Relaxed structures from a DFT study of these cases, among others:
- tricarbonyl(trimethylenemethane)ruthenium adsorbed on a full inhibitor layer of thiophene (bound by thiophene → C4H4S*; 2.5 per nm²) on bare Ru(0001)
- the reaction Ru(tmm)(CO)3 → Ru(tmm)(CO)2* + CO* (Ru(tmm)(CO)3 = tricarbonyl(trimethylenemethane)ruthenium) at a full inhibitor layer of thiophene (bound by thiophene → C4H4S*; 2.5 per nm²) on bare Ru(0001)
- the reaction [C4H4S]* + Ru(tmm)(CO)3 → [C4H4S]Ru(tmm)(CO)2* + CO (Ru(tmm)(CO)3 = tricarbonyl(trimethylenemethane)ruthenium) at a full inhibitor layer of thiophene (bound by thiophene → C4H4S*; 2.5 per nm²) on bare Ru(0001)
- the reaction Ru(tmm)(CO)3 → C7H5O3Ru* + H* (by C-H scission; Ru(tmm)(CO)3 = tricarbonyl(trimethylenemethane)ruthenium) at a full inhibitor layer of thiophene (bound by thiophene → C4H4S*; 2.5 per nm²) on bare Ru(0001)
- tricarbonyl(trimethylenemethane)ruthenium adsorbed on a full inhibitor layer of thiophene (bound by thiophene → C4H4S*; 2.5 per nm²), less one molecule per cell, on bare Ru(0001)
- the reaction Ru(tmm)(CO)3 → C7H5O3Ru* + H* (by C-H scission; Ru(tmm)(CO)3 = tricarbonyl(trimethylenemethane)ruthenium) at a full inhibitor layer of thiophene (bound by thiophene → C4H4S*; 2.5 per nm²), less one molecule per cell, on bare Ru(0001)
- the reaction Ru(tmm)(CO)3 → Ru(tmm)(CO)3* (between the inhibitors; Ru(tmm)(CO)3 = tricarbonyl(trimethylenemethane)ruthenium) at a full inhibitor layer of thiophene (bound by thiophene → C4H4S*; 2.5 per nm²), less one molecule per cell, on bare Ru(0001)
- the reaction [C4H4S]* + Ru(tmm)(CO)3 → [C4H4S]Ru(tmm)(CO)2* + CO (Ru(tmm)(CO)3 = tricarbonyl(trimethylenemethane)ruthenium) at a full inhibitor layer of thiophene (bound by thiophene → C4H4S*; 2.5 per nm²), less one molecule per cell, on bare Ru(0001)

They can include metastable forms and reference structures, such as a clean host or a free molecule. Learned potentials proposed many of the starting structures, and made any amorphous part.

A slab (C19H18O3Ru101S3), relaxed in r2SCAN+rVV10 with the first 50 atoms held:
144
Lattice="13.485 0 0 -6.7425 11.6784 0 0 0 27.5" pbc="T T F"
Ru 0 1.557 6
Ru 2.697 1.557 6
Ru 5.394 1.557 6
Ru 8.091 1.557 6
Ru 10.788 1.557 6
Ru -1.349 3.893 6
Ru 1.348 3.893 6
Ru 4.045 3.893 6
Ru 6.742 3.893 6
Ru 9.439 3.893 6
Ru -2.697 6.229 6
Ru 0 6.229 6
Ru 2.697 6.229 6
Ru 5.394 6.229 6
Ru 8.091 6.229 6
Ru -4.046 8.564 6
Ru -1.349 8.564 6
Ru 1.348 8.564 6
Ru 4.045 8.564 6
Ru 6.742 8.564 6
Ru -5.394 10.9 6
Ru -2.697 10.9 6
Ru 0 10.9 6
Ru 2.697 10.9 6
Ru 5.394 10.9 6
Ru 1.348 0.779 8.126
Ru 4.045 0.779 8.126
Ru 6.742 0.779 8.126
Ru 9.439 0.779 8.126
Ru 12.136 0.779 8.126
Ru 0 3.114 8.126
Ru 2.697 3.114 8.126
Ru 5.394 3.114 8.126
Ru 8.091 3.114 8.126
Ru 10.788 3.114 8.126
Ru -1.349 5.45 8.126
Ru 1.348 5.45 8.126
Ru 4.045 5.45 8.126
Ru 6.742 5.45 8.126
Ru 9.439 5.45 8.126
Ru -2.697 7.786 8.126
Ru 0 7.786 8.126
Ru 2.697 7.786 8.126
Ru 5.394 7.786 8.126
Ru 8.091 7.786 8.126
Ru -4.046 10.121 8.126
Ru -1.349 10.121 8.126
Ru 1.348 10.121 8.126
Ru 4.045 10.121 8.126
Ru 6.742 10.121 8.126
Ru 10.804 1.548 10.22
Ru 0.008 1.563 10.233
Ru 2.711 1.571 10.199
Ru 5.402 1.562 10.248
Ru 8.091 1.552 10.246
Ru -1.35 3.881 10.215
Ru 4.045 3.889 10.248
Ru -2.721 6.233 10.241
Ru 0.007 6.227 10.225
Ru 5.398 6.224 10.232
Ru 8.094 6.24 10.215
Ru -5.395 10.903 10.245
Ru -2.68 10.894 10.223
Ru -0.005 10.903 10.233
Ru 5.376 10.889 10.206
Ru 1.355 3.898 10.264
Ru 6.741 3.89 10.267
Ru 9.443 3.895 10.25
Ru 2.694 6.23 10.267
Ru -4.051 8.547 10.257
Ru -1.353 8.558 10.274
Ru 1.353 8.557 10.274
Ru 4.029 8.579 10.259
Ru 6.758 8.567 10.255
Ru 2.704 10.884 10.25
Ru 4.111 0.719 12.314
Ru 1.367 0.788 12.282
Ru 6.762 0.771 12.279
Ru 12.163 0.844 12.311
Ru 0.005 3.131 12.315
Ru 8.091 3.089 12.277
Ru 10.78 3.121 12.283
Ru -1.33 5.423 12.286
Ru 4.054 5.409 12.312
Ru 6.742 5.446 12.302
Ru -0.009 7.79 12.308
Ru 5.407 7.779 12.278
Ru -4.052 10.118 12.277
Ru -1.308 10.121 12.281
Ru 1.32 10.12 12.342
Ru 6.74 10.156 12.278
Ru 9.422 0.852 12.372
Ru 9.44 5.426 12.392
Ru -2.672 7.816 12.431
Ru 2.706 3.138 12.464
Ru 5.492 3.091 12.462
Ru 1.306 5.469 12.47
Ru 2.713 7.752 12.474
Ru 8.074 7.895 12.466
Ru 3.987 10.125 12.481
H -2.623 4.601 13.327
C 2.781 1.529 13.722
C 5.334 10.975 13.747
C 8.06 6.33 13.752
C -0.254 5.853 13.927
C 3.956 7.496 14.022
H 1.83 0.997 14.133
H 7.091 5.861 14.17
H 6.203 10.373 14.181
S 3.507 4.308 14.265
S -4.68 9.203 14.306
S 2.529 10.323 14.31
C 11.842 0.528 14.436
C 3.964 1.174 14.445
C 0.038 3.428 14.425
H -0.351 6.849 14.407
O 5.065 7.82 14.431
C 9.294 0.41 14.47
C 10.524 1.118 14.511
C 5.066 3.494 14.535
C 9.224 6.015 14.508
C -3.149 8.321 14.518
C 5.1 2.071 14.557
C -3.135 6.918 14.623
H -0.998 3.215 14.724
C 0.289 4.843 14.785
H 10.48 2.124 14.926
H 8.438 0.836 14.983
H 5.987 1.631 15.008
H 0.7 2.754 14.971
Ru 2.466 6.408 15.034
H -2.361 8.882 15.015
H 3.962 0.3 15.092
H 12.608 0.943 15.086
H 5.805 4.06 15.092
H -2.257 6.481 15.084
H 9.213 5.167 15.189
C 1.413 7.813 15.631
C 0.924 5.162 16.034
O 0.683 8.534 16.155
H 1.308 4.311 16.589
C 3.472 6.509 16.599
H 0.395 5.867 16.67
O 4.123 6.569 17.541

A slab (C19H18O3Ru101S3), relaxed in r2SCAN+rVV10 with the first 50 atoms held:
144
Lattice="13.485 0 0 -6.7425 11.6784 0 0 0 27.5" pbc="T T F"
Ru 0 1.557 6
Ru 2.697 1.557 6
Ru 5.394 1.557 6
Ru 8.091 1.557 6
Ru 10.788 1.557 6
Ru -1.349 3.893 6
Ru 1.348 3.893 6
Ru 4.045 3.893 6
Ru 6.742 3.893 6
Ru 9.439 3.893 6
Ru -2.697 6.229 6
Ru 0 6.229 6
Ru 2.697 6.229 6
Ru 5.394 6.229 6
Ru 8.091 6.229 6
Ru -4.046 8.564 6
Ru -1.349 8.564 6
Ru 1.348 8.564 6
Ru 4.045 8.564 6
Ru 6.742 8.564 6
Ru -5.394 10.9 6
Ru -2.697 10.9 6
Ru 0 10.9 6
Ru 2.697 10.9 6
Ru 5.394 10.9 6
Ru 1.348 0.779 8.126
Ru 4.045 0.779 8.126
Ru 6.742 0.779 8.126
Ru 9.439 0.779 8.126
Ru 12.136 0.779 8.126
Ru 0 3.114 8.126
Ru 2.697 3.114 8.126
Ru 5.394 3.114 8.126
Ru 8.091 3.114 8.126
Ru 10.788 3.114 8.126
Ru -1.349 5.45 8.126
Ru 1.348 5.45 8.126
Ru 4.045 5.45 8.126
Ru 6.742 5.45 8.126
Ru 9.439 5.45 8.126
Ru -2.697 7.786 8.126
Ru 0 7.786 8.126
Ru 2.697 7.786 8.126
Ru 5.394 7.786 8.126
Ru 8.091 7.786 8.126
Ru -4.046 10.121 8.126
Ru -1.349 10.121 8.126
Ru 1.348 10.121 8.126
Ru 4.045 10.121 8.126
Ru 6.742 10.121 8.126
Ru 0.002 1.564 10.24
Ru 2.706 1.573 10.222
Ru 10.812 1.574 10.243
Ru -1.354 3.901 10.225
Ru 4.036 3.891 10.245
Ru 0.008 6.229 10.242
Ru 5.399 6.225 10.245
Ru 8.091 6.237 10.2
Ru 1.351 8.559 10.242
Ru 4.034 8.577 10.246
Ru -5.393 10.905 10.243
Ru -2.674 10.879 10.224
Ru -0.011 10.895 10.2
Ru 2.703 10.9 10.238
Ru 5.381 10.902 10.206
Ru 8.078 1.542 10.258
Ru 5.398 1.574 10.258
Ru 1.366 3.885 10.261
Ru 6.737 3.897 10.261
Ru 9.449 3.887 10.254
Ru -2.687 6.23 10.258
Ru 2.685 6.237 10.264
Ru -4.051 8.536 10.253
Ru -1.34 8.549 10.281
Ru 6.756 8.559 10.253
Ru 4.062 0.667 12.321
Ru 1.357 0.771 12.285
Ru 6.718 0.821 12.344
Ru 12.158 0.822 12.339
Ru 8.114 3.1 12.267
Ru 10.8 3.167 12.292
Ru -1.315 5.445 12.278
Ru 6.751 5.447 12.305
Ru 9.479 5.418 12.334
Ru 5.394 7.8 12.287
Ru -4.071 10.094 12.272
Ru -1.306 10.112 12.27
Ru 6.746 10.145 12.27
Ru 1.35 10.152 12.29
Ru 9.432 0.855 12.358
Ru -0.012 3.143 12.422
Ru 1.351 5.46 12.352
Ru 4.053 5.493 12.359
Ru -2.658 7.787 12.422
Ru 0.042 7.79 12.398
Ru 2.726 7.768 12.373
Ru 3.986 10.123 12.448
Ru 2.702 3.093 12.47
Ru 5.481 3.138 12.456
Ru 8.072 7.855 12.451
C 8.109 6.265 13.732
C 5.343 10.9 13.737
C 2.799 1.491 13.766
C 6.138 1.97 14.005
S 3.981 4.015 14.096
C 4.043 7.359 14.093
H 1.784 1.11 14.159
H 7.154 5.772 14.167
H 6.203 10.265 14.152
C -0.006 3.027 14.269
S -4.729 9.138 14.292
S 2.53 10.339 14.275
O 5.106 7.877 14.434
C 9.352 0.426 14.456
C 11.89 0.424 14.473
C 3.837 0.812 14.505
C 10.61 1.075 14.543
C 9.292 5.938 14.459
C -3.184 8.286 14.477
C 5.256 0.987 14.559
C -3.091 6.869 14.554
C 0.052 8.034 14.556
H 6.928 2.31 14.685
Ru 2.667 6.173 14.719
H -0.985 7.899 14.821
H 0.317 9.069 14.766
H -0.28 5.37 14.873
H 8.508 0.871 14.972
H 10.613 2.079 14.966
H -2.199 6.467 15.027
H -2.441 8.879 15.003
H 12.669 0.787 15.131
H 9.304 5.088 15.137
H -3.256 11.648 15.098
H 5.722 0.271 15.243
O 0.004 2.88 15.42
C 0.813 7.121 15.437
C 0.502 5.753 15.516
H 2.248 8.594 16.118
C 1.915 7.571 16.229
C 3.479 5.552 16.279
H 0.714 5.173 16.404
O 4.004 5.199 17.241
H 2.038 7.16 17.225

A slab (C18H18O2Ru101S3), relaxed in r2SCAN+rVV10 with the first 50 atoms held:
142
Lattice="13.485 0 0 -6.7425 11.6784 0 0 0 27.5" pbc="T T F"
Ru 0 1.557 6
Ru 2.697 1.557 6
Ru 5.394 1.557 6
Ru 8.091 1.557 6
Ru 10.788 1.557 6
Ru -1.349 3.893 6
Ru 1.348 3.893 6
Ru 4.045 3.893 6
Ru 6.742 3.893 6
Ru 9.439 3.893 6
Ru -2.697 6.229 6
Ru 0 6.229 6
Ru 2.697 6.229 6
Ru 5.394 6.229 6
Ru 8.091 6.229 6
Ru -4.046 8.564 6
Ru -1.349 8.564 6
Ru 1.348 8.564 6
Ru 4.045 8.564 6
Ru 6.742 8.564 6
Ru -5.394 10.9 6
Ru -2.697 10.9 6
Ru 0 10.9 6
Ru 2.697 10.9 6
Ru 5.394 10.9 6
Ru 1.348 0.779 8.126
Ru 4.045 0.779 8.126
Ru 6.742 0.779 8.126
Ru 9.439 0.779 8.126
Ru 12.136 0.779 8.126
Ru 0 3.114 8.126
Ru 2.697 3.114 8.126
Ru 5.394 3.114 8.126
Ru 8.091 3.114 8.126
Ru 10.788 3.114 8.126
Ru -1.349 5.45 8.126
Ru 1.348 5.45 8.126
Ru 4.045 5.45 8.126
Ru 6.742 5.45 8.126
Ru 9.439 5.45 8.126
Ru -2.697 7.786 8.126
Ru 0 7.786 8.126
Ru 2.697 7.786 8.126
Ru 5.394 7.786 8.126
Ru 8.091 7.786 8.126
Ru -4.046 10.121 8.126
Ru -1.349 10.121 8.126
Ru 1.348 10.121 8.126
Ru 4.045 10.121 8.126
Ru 6.742 10.121 8.126
Ru 0.002 1.57 10.244
Ru 2.708 1.569 10.23
Ru 10.793 1.563 10.243
Ru -1.353 3.884 10.234
Ru 4.036 3.878 10.233
Ru 0.022 6.243 10.245
Ru 2.697 6.232 10.227
Ru 5.404 6.228 10.244
Ru 8.093 6.233 10.208
Ru 1.349 8.554 10.231
Ru -5.399 10.908 10.247
Ru -2.678 10.885 10.225
Ru -0.01 10.895 10.201
Ru 5.377 10.896 10.2
Ru 8.078 1.539 10.264
Ru 5.393 1.574 10.264
Ru 1.375 3.898 10.277
Ru 6.735 3.896 10.257
Ru 9.449 3.892 10.25
Ru -2.705 6.231 10.262
Ru -4.056 8.536 10.258
Ru -1.352 8.548 10.276
Ru 4.024 8.579 10.258
Ru 6.753 8.561 10.26
Ru 2.707 10.898 10.254
Ru 4.057 0.666 12.342
Ru 1.344 0.778 12.297
Ru 6.719 0.816 12.34
Ru 12.155 0.844 12.32
Ru -0.009 3.107 12.27
Ru 8.111 3.103 12.268
Ru 10.786 3.137 12.286
Ru -1.313 5.428 12.271
Ru 6.742 5.443 12.307
Ru 4.058 5.469 12.315
Ru 5.391 7.801 12.284
Ru -4.072 10.097 12.272
Ru -1.309 10.108 12.272
Ru 1.336 10.132 12.303
Ru 6.727 10.157 12.279
Ru 9.424 0.856 12.402
Ru 1.275 5.414 12.419
Ru 9.47 5.417 12.352
Ru -2.675 7.796 12.427
Ru 0.042 7.804 12.362
Ru 2.719 7.756 12.389
Ru 2.691 3.098 12.502
Ru 5.486 3.139 12.467
Ru 8.067 7.868 12.456
Ru 3.976 10.126 12.473
C 8.093 6.278 13.732
C 2.754 1.494 13.771
C 5.318 10.979 13.755
C 6.107 1.925 14.001
C 3.915 7.406 14.041
H 1.718 1.119 14.149
S 4.007 4.012 14.125
H -1.088 5.275 14.139
C 0.056 5.163 14.192
H 7.133 5.792 14.167
H 6.178 10.37 14.191
S -4.737 9.168 14.294
S 2.505 10.26 14.306
C 11.811 0.527 14.446
O 4.989 7.909 14.413
C 9.267 0.348 14.487
C 3.777 0.813 14.525
C 10.477 1.086 14.53
C 9.269 5.964 14.478
C 0.155 7.671 14.502
C -3.193 8.311 14.488
C 5.196 0.959 14.551
C -3.125 6.901 14.6
H 6.883 2.267 14.695
H 0.19 4.204 14.71
Ru 2.871 5.946 14.719
H -0.852 7.857 14.875
H 0.796 8.435 14.937
H 8.397 0.759 14.989
H 10.412 2.087 14.954
C 0.58 6.318 14.957
H -2.433 8.898 14.999
H 12.564 0.945 15.11
H -2.249 6.516 15.108
H -3.323 11.646 15.109
H 5.659 0.215 15.208
H 9.273 5.115 15.159
C 1.22 6.135 16.194
C 3.803 6.028 16.33
H 1.171 5.17 16.688
H 1.342 6.992 16.846
O 4.381 6.092 17.323
